Relaxed structures from a DFT study of a vacancy of C next to interstitial H in C (Fd-3m)

They can include metastable forms and reference structures, such as a clean host or a free molecule. Learned potentials proposed many of the starting structures, and made any amorphous part.

A periodic cell (C255H, net moment 1 μB), relaxed in HSEsol:
256
Lattice="-7.0689 7.0689 7.0689 7.0689 -7.0689 7.0689 7.0689 7.0689 -7.0689" pbc="T T T"
C 7.068 7.068 -7.067
C 6.184 6.185 -6.184
C 7.068 5.301 -5.301
C 5.3 7.069 -5.301
C 6.184 4.418 -4.418
C 7.067 3.534 -3.534
C 10.599 3.538 -3.533
C 5.299 5.301 -3.535
C 6.184 2.65 -2.651
C 4.415 4.416 -2.652
C 7.951 4.418 -2.651
C 6.184 6.185 -2.652
C 4.418 7.951 -2.651
C 9.717 2.652 -2.65
C 2.654 9.715 -2.646
C 7.067 1.767 -1.767
C 10.599 1.769 -1.764
C 5.299 3.533 -1.769
C 8.834 3.536 -1.767
C 3.529 5.3 -1.771
C 7.067 5.302 -1.769
C 5.299 7.068 -1.769
C 3.535 8.833 -1.765
C 1.769 10.591 -1.752
C 6.185 0.884 -0.883
C 9.717 0.885 -0.88
C 13.251 0.883 -0.88
C 4.416 2.65 -0.884
C 0.882 2.651 -0.882
C 7.952 2.652 -0.884
C 11.484 2.652 -0.882
C 2.648 4.416 -0.885
C 6.182 4.419 -0.886
C 4.41 6.186 -0.89
C 2.649 7.951 -0.882
C 6.184 7.952 -0.886
C 0.885 9.714 -0.876
C 0.883 13.252 -0.882
C 3.535 -0.001 0.002
C 7.069 0.001 0.002
C 10.598 0.001 0.005
C 1.766 1.766 0
C 5.3 1.767 0
C 8.834 1.77 0.003
C 12.368 1.768 0.003
C -0.001 3.535 0.001
C 3.531 3.533 -0.001
C 7.066 3.533 -0.004
C 1.765 5.301 0
C 5.286 5.302 -0.014
C -0.001 7.069 0
C 3.531 7.068 -0.001
C 1.766 8.832 0.005
C 5.301 8.835 0.001
C 0 10.603 0.002
C 2.651 -0.884 0.885
C 6.187 -0.884 0.887
C 9.717 -0.883 0.886
C 0.883 0.883 0.884
C 4.417 0.884 0.885
C 7.951 0.886 0.886
C 11.484 0.884 0.886
C 2.649 2.65 0.884
C -0.885 2.651 0.885
C 6.185 2.653 0.885
C 9.717 2.656 0.887
C 0.882 4.418 0.884
C 4.414 4.419 0.882
C 7.954 4.436 0.892
C -0.884 6.185 0.884
C 2.648 6.185 0.884
C 6.176 6.193 0.876
C 0.883 7.951 0.886
C 4.414 7.953 0.884
C -0.884 9.72 0.884
C 2.649 9.718 0.887
C 0.883 11.487 0.885
C 6.978 5.254 1.678
C 3.534 -1.767 1.769
C 7.069 -1.768 1.769
C 10.601 -1.768 1.768
C 1.767 0 1.768
C 5.302 0.001 1.769
C 8.834 0.001 1.769
C -0.001 1.767 1.768
C 3.533 1.767 1.767
C 7.069 1.77 1.769
C 10.602 1.768 1.77
C -1.767 3.534 1.769
C 1.766 3.534 1.767
C 5.296 3.533 1.766
C 8.836 3.542 1.778
C -0.001 5.301 1.768
C 3.531 5.302 1.767
C -1.767 7.068 1.768
C 1.765 7.068 1.769
C 5.294 7.07 1.767
C -0.001 8.836 1.768
C 3.531 8.837 1.769
C -1.767 10.604 1.767
C 1.766 10.603 1.769
C 6.185 -2.652 2.652
C 2.648 -2.649 2.652
C 0.883 -0.884 2.651
C 4.418 -0.883 2.652
C 7.952 -0.884 2.652
C 11.485 -0.884 2.651
C -0.883 0.882 2.651
C 2.65 0.884 2.651
C 6.186 0.886 2.651
C 9.718 0.884 2.652
C -2.645 2.645 2.654
C 0.883 2.651 2.651
C 4.416 2.652 2.652
C 7.953 2.655 2.653
C -0.883 4.418 2.652
C 2.649 4.418 2.651
C 6.192 4.436 2.654
C -2.651 6.184 2.652
C 0.882 6.185 2.652
C 4.415 6.187 2.651
C -0.885 7.952 2.652
C 2.648 7.952 2.652
C 6.175 7.953 2.65
C -2.65 9.72 2.651
C 0.882 9.72 2.652
C 4.41 9.725 2.652
C 1.766 -1.766 3.535
C 5.301 -1.767 3.535
C 8.834 -1.768 3.534
C 0 -0.001 3.534
C 3.535 0.001 3.534
C 7.069 0.001 3.534
C 10.602 0 3.535
C -1.764 1.764 3.535
C 1.767 1.768 3.534
C 5.303 1.77 3.534
C 8.837 1.768 3.537
C -3.521 3.522 3.538
C 0 3.534 3.535
C 3.533 3.536 3.534
C 7.078 3.542 3.536
C -1.766 5.3 3.537
C 1.766 5.302 3.535
C 5.298 5.306 3.535
C -3.536 7.059 3.537
C -0.001 7.069 3.536
C 3.53 7.07 3.536
C -1.769 8.835 3.535
C 1.765 8.836 3.536
C 5.286 8.847 3.536
C 6.96 7.147 3.61
C 6.182 -4.418 4.419
C 4.416 -2.65 4.418
C 7.951 -2.653 4.418
C 2.651 -0.883 4.417
C 6.186 -0.883 4.417
C 9.717 -0.884 4.417
C 0.883 0.884 4.417
C 4.42 0.885 4.417
C 7.952 0.884 4.418
C -0.882 2.649 4.418
C 2.65 2.652 4.417
C 6.187 2.656 4.417
C -2.644 4.414 4.424
C 0.883 4.42 4.417
C 4.417 4.42 4.418
C 7.966 4.406 4.437
C -4.396 6.17 4.442
C -0.883 6.185 4.42
C 2.648 6.186 4.419
C 6.178 6.186 4.421
C -2.653 7.95 4.417
C 0.882 7.953 4.419
C 4.412 7.954 4.421
C 7.065 -5.299 5.309
C 5.299 -3.534 5.303
C 8.834 -3.538 5.3
C 3.534 -1.766 5.301
C 7.068 -1.768 5.301
C 1.767 0.001 5.299
C 5.305 0.001 5.298
C 8.835 0 5.302
C 0 1.768 5.3
C 3.536 1.769 5.299
C 7.07 1.768 5.302
C -1.763 3.532 5.305
C 1.767 3.538 5.299
C 5.302 3.537 5.301
C -3.517 5.299 5.321
C 0 5.302 5.303
C 3.532 5.303 5.303
C 7.074 5.302 5.303
C -5.301 7.059 5.302
C -1.767 7.068 5.304
C 1.765 7.07 5.304
C 5.287 7.069 5.315
C -3.537 8.833 5.301
C 6.184 -2.651 6.186
C 2.649 -2.649 6.186
C 0.882 -0.882 6.183
C 4.423 -0.884 6.179
C 7.951 -0.884 6.185
C 2.652 0.885 6.18
C 6.186 0.884 6.184
C -2.65 2.649 6.188
C 0.883 2.656 6.179
C 4.418 2.652 6.184
C -4.414 4.414 6.194
C -0.882 4.417 6.189
C 2.649 4.419 6.185
C 6.186 4.42 6.185
C -2.642 6.183 6.195
C 0.883 6.186 6.187
C 4.411 6.185 6.192
C -4.421 7.95 6.185
C 3.532 -3.532 7.071
C 1.766 -1.763 7.066
C 5.302 -1.767 7.069
C -0.002 0.001 7.062
C 3.546 0 7.056
C 1.767 1.778 7.055
C 5.303 1.768 7.068
C -3.533 3.532 7.074
C 0 3.534 7.07
C 3.534 3.535 7.068
C -5.301 5.3 7.072
C -1.762 5.301 7.075
C 1.766 5.302 7.07
C 5.3 5.302 7.071
C 2.652 -0.883 7.947
C 0.881 0.884 7.944
C 4.417 -2.649 7.954
C 4.42 0.883 7.951
C -0.884 2.648 7.954
C 2.65 2.651 7.951
C -2.649 4.417 7.956
C 0.883 4.417 7.954
C 4.417 4.418 7.953
C 1.841 0.078 8.729
C 3.534 -1.767 8.842
C 0 1.763 8.838
C 3.54 1.77 8.834
C -1.768 3.534 8.838
C 1.766 3.532 8.836
C 2.668 -2.663 9.735
C 2.641 0.869 9.718
C 0.881 2.646 9.719
C 2.649 4.416 9.72
H 1.227 -1.182 10.065
C 1.76 1.758 10.598
C -0.001 3.532 10.604
C 3.531 3.531 10.602
C 1.837 -1.825 10.675
C 0.881 0.869 11.479
C 2.647 2.644 11.484

A periodic cell (C255H, charge -1, net moment 2 μB), relaxed in HSEsol:
256
Lattice="-7.0689 7.0689 7.0689 7.0689 -7.0689 7.0689 7.0689 7.0689 -7.0689" pbc="T T T"
C 6.185 6.185 -6.186
C 7.068 5.302 -5.301
C 5.301 7.068 -5.302
C 6.185 4.419 -4.418
C 4.417 6.185 -4.418
C 7.067 3.534 -3.534
C 5.301 5.301 -3.534
C 3.533 7.068 -3.534
C 4.415 4.417 -2.652
C 6.184 6.184 -2.65
C 4.419 7.95 -2.65
C 9.717 2.652 -2.649
C 7.951 4.419 -2.65
C 2.655 9.712 -2.645
C 10.601 1.768 -1.766
C 5.3 3.534 -1.768
C 8.834 3.535 -1.766
C 3.529 5.302 -1.771
C 7.068 5.302 -1.766
C 1.766 7.068 -1.767
C 5.3 7.068 -1.768
C 3.536 8.831 -1.764
C 1.768 10.586 -1.75
C 6.184 0.883 -0.884
C 9.718 0.885 -0.882
C 4.416 2.65 -0.884
C 7.95 2.649 -0.886
C 0.881 2.653 -0.881
C 2.648 4.417 -0.885
C 6.182 4.418 -0.884
C 0.882 6.185 -0.883
C 4.41 6.184 -0.89
C 2.65 7.95 -0.881
C 0.885 9.711 -0.874
C 3.534 -0.001 0.001
C 7.068 0.001 0.001
C 10.601 0 0.002
C 1.766 1.766 -0.001
C 5.3 1.767 0
C 8.835 1.769 0.001
C -0.001 3.536 0.002
C 3.532 3.534 0
C 7.07 3.53 -0.004
C 1.766 5.301 0.001
C 5.289 5.306 -0.011
C -0.002 7.068 0.001
C 3.532 7.068 0
C 1.766 8.831 0.006
C 0 10.603 0.001
C 2.65 -0.884 0.884
C 6.187 -0.884 0.887
C 9.718 -0.883 0.885
C 0.883 0.883 0.883
C 4.416 0.883 0.884
C 7.951 0.885 0.885
C 11.485 0.884 0.884
C 2.649 2.65 0.883
C -0.885 2.651 0.884
C 6.184 2.651 0.884
C 9.716 2.655 0.887
C 0.882 4.419 0.885
C 4.416 4.418 0.882
C 7.945 4.431 0.892
C -0.886 6.185 0.885
C 2.65 6.184 0.884
C 6.18 6.183 0.88
C 0.882 7.95 0.887
C 4.417 7.951 0.885
C -0.884 9.72 0.884
C 2.65 9.718 0.887
C 0.883 11.487 0.884
C 6.996 5.261 1.696
C 3.533 -1.767 1.769
C 7.069 -1.767 1.769
C 10.602 -1.768 1.767
C 1.766 -0.001 1.767
C 5.301 0.001 1.768
C 8.835 0 1.768
C 0 1.766 1.767
C 3.532 1.766 1.768
C 7.069 1.769 1.769
C 10.603 1.767 1.769
C -1.768 3.534 1.769
C 1.766 3.534 1.767
C 5.296 3.53 1.77
C 8.835 3.541 1.776
C -0.001 5.302 1.768
C 3.534 5.302 1.767
C 1.766 7.068 1.769
C 5.301 7.07 1.767
C -0.002 8.835 1.768
C 3.532 8.836 1.769
C -1.767 10.605 1.768
C 1.766 10.603 1.769
C 6.192 4.431 2.645
C 6.184 -2.651 2.652
C 9.718 -2.652 2.651
C 2.648 -2.649 2.652
C 0.883 -0.884 2.651
C 4.417 -0.883 2.652
C 7.952 -0.884 2.652
C -0.882 0.881 2.651
C 2.649 0.883 2.651
C 6.185 0.885 2.651
C 9.719 0.883 2.652
C -2.643 2.642 2.654
C 4.414 2.649 2.65
C 0.883 2.651 2.651
C 7.953 2.654 2.653
C -0.885 4.418 2.652
C 2.65 4.418 2.651
C 0.882 6.185 2.652
C 4.42 6.187 2.65
C -0.886 7.952 2.651
C 2.65 7.952 2.652
C -2.65 9.722 2.65
C 0.882 9.719 2.652
C 3.529 -3.53 3.535
C 7.068 -3.535 3.535
C 1.765 -1.766 3.535
C 5.301 -1.767 3.535
C 8.834 -1.768 3.534
C 0 -0.001 3.535
C 3.533 0 3.535
C 7.068 0 3.535
C -1.763 1.762 3.535
C 1.766 1.767 3.535
C 5.301 1.769 3.535
C 8.836 1.767 3.536
C -3.519 3.518 3.537
C 0 3.534 3.534
C 3.534 3.535 3.534
C 7.076 3.541 3.535
C -1.768 5.3 3.536
C 1.766 5.303 3.534
C 5.305 5.305 3.531
C -0.001 7.068 3.535
C 3.534 7.069 3.535
C -1.77 8.835 3.535
C 1.766 8.836 3.535
C 6.182 -4.417 4.418
C 7.951 -2.652 4.418
C 4.415 -2.649 4.419
C 2.649 -0.883 4.419
C 6.185 -0.883 4.418
C 9.716 -0.885 4.416
C 0.883 0.883 4.419
C 4.418 0.885 4.418
C 7.952 0.883 4.419
C -0.882 2.649 4.419
C 2.651 2.652 4.417
C 6.187 2.655 4.416
C -2.644 4.413 4.424
C 0.883 4.42 4.416
C 4.42 4.421 4.415
C 7.97 4.399 4.438
C -4.4 6.167 4.438
C -0.885 6.185 4.419
C 2.651 6.186 4.418
C 6.192 6.192 4.406
C -2.656 7.949 4.416
C 0.882 7.952 4.418
C 4.416 7.954 4.418
C -0.886 9.718 4.418
C 7.07 -5.297 5.306
C 5.3 -3.533 5.303
C 8.834 -3.535 5.301
C 3.533 -1.766 5.303
C 7.067 -1.768 5.302
C 1.766 0 5.303
C 5.302 0 5.301
C 0 1.768 5.301
C 3.534 1.768 5.301
C 7.069 1.767 5.303
C -1.764 3.532 5.305
C 1.766 3.538 5.298
C 5.303 3.537 5.3
C -3.519 5.3 5.319
C 0 5.302 5.302
C 3.534 5.303 5.301
C 7.076 5.302 5.296
C -1.768 7.068 5.303
C 1.766 7.069 5.302
C 5.296 7.067 5.306
C -3.538 8.834 5.3
C -0.001 8.834 5.301
C 6.184 -6.185 6.185
C 4.416 -4.417 6.187
C 6.183 -2.65 6.187
C 2.646 -2.648 6.189
C 0.881 -0.882 6.189
C 4.419 -0.882 6.183
C -0.883 0.882 6.186
C 2.649 0.885 6.185
C 6.184 0.884 6.185
C -2.65 2.648 6.188
C 0.884 2.657 6.179
C 4.418 2.652 6.184
C -4.414 4.413 6.193
C -0.882 4.418 6.188
C 2.651 4.419 6.184
C 6.187 4.421 6.182
C -2.643 6.182 6.194
C 0.883 6.186 6.186
C 4.414 6.187 6.188
C -4.422 7.949 6.182
C 5.3 -5.302 7.07
C 3.531 -3.532 7.072
C 1.763 -1.764 7.074
C 5.299 -1.767 7.07
C -0.002 0.001 7.07
C 3.538 -0.002 7.065
C -1.767 1.766 7.071
C 1.762 1.779 7.058
C 5.301 1.767 7.069
C -3.533 3.532 7.074
C 0 3.535 7.069
C 3.534 3.536 7.069
C -5.301 5.3 7.07
C -1.763 5.302 7.075
C 1.766 5.302 7.069
C 5.301 5.302 7.068
C 0.885 0.888 7.949
C 4.413 -2.648 7.956
C 2.637 -0.877 7.961
C 4.416 0.884 7.953
C -0.883 2.65 7.954
C 2.649 2.652 7.951
C -2.65 4.418 7.956
C 0.883 4.418 7.953
C 4.418 4.419 7.952
C 3.527 -1.767 8.845
C 5.299 -0.001 8.838
C 1.807 0.071 8.765
C -0.002 1.767 8.836
C 3.538 1.772 8.839
C -1.769 3.535 8.838
C 1.766 3.534 8.836
C 2.669 -2.67 9.739
C 4.414 -0.885 9.722
C -0.889 0.888 9.723
C 2.637 0.876 9.714
C 0.881 2.648 9.719
C -2.659 2.657 9.722
H 1.219 -1.221 10.057
C 3.527 -0.008 10.604
C -0.072 0.071 10.644
C -1.78 1.779 10.6
C 1.763 1.762 10.6
C 3.533 3.533 10.603
C 1.839 -1.84 10.677
C 0.876 0.876 11.475
C 2.647 2.647 11.484
C 1.766 -0.008 12.365
C 0.884 -0.885 13.251
C 0 -0.001 14.136
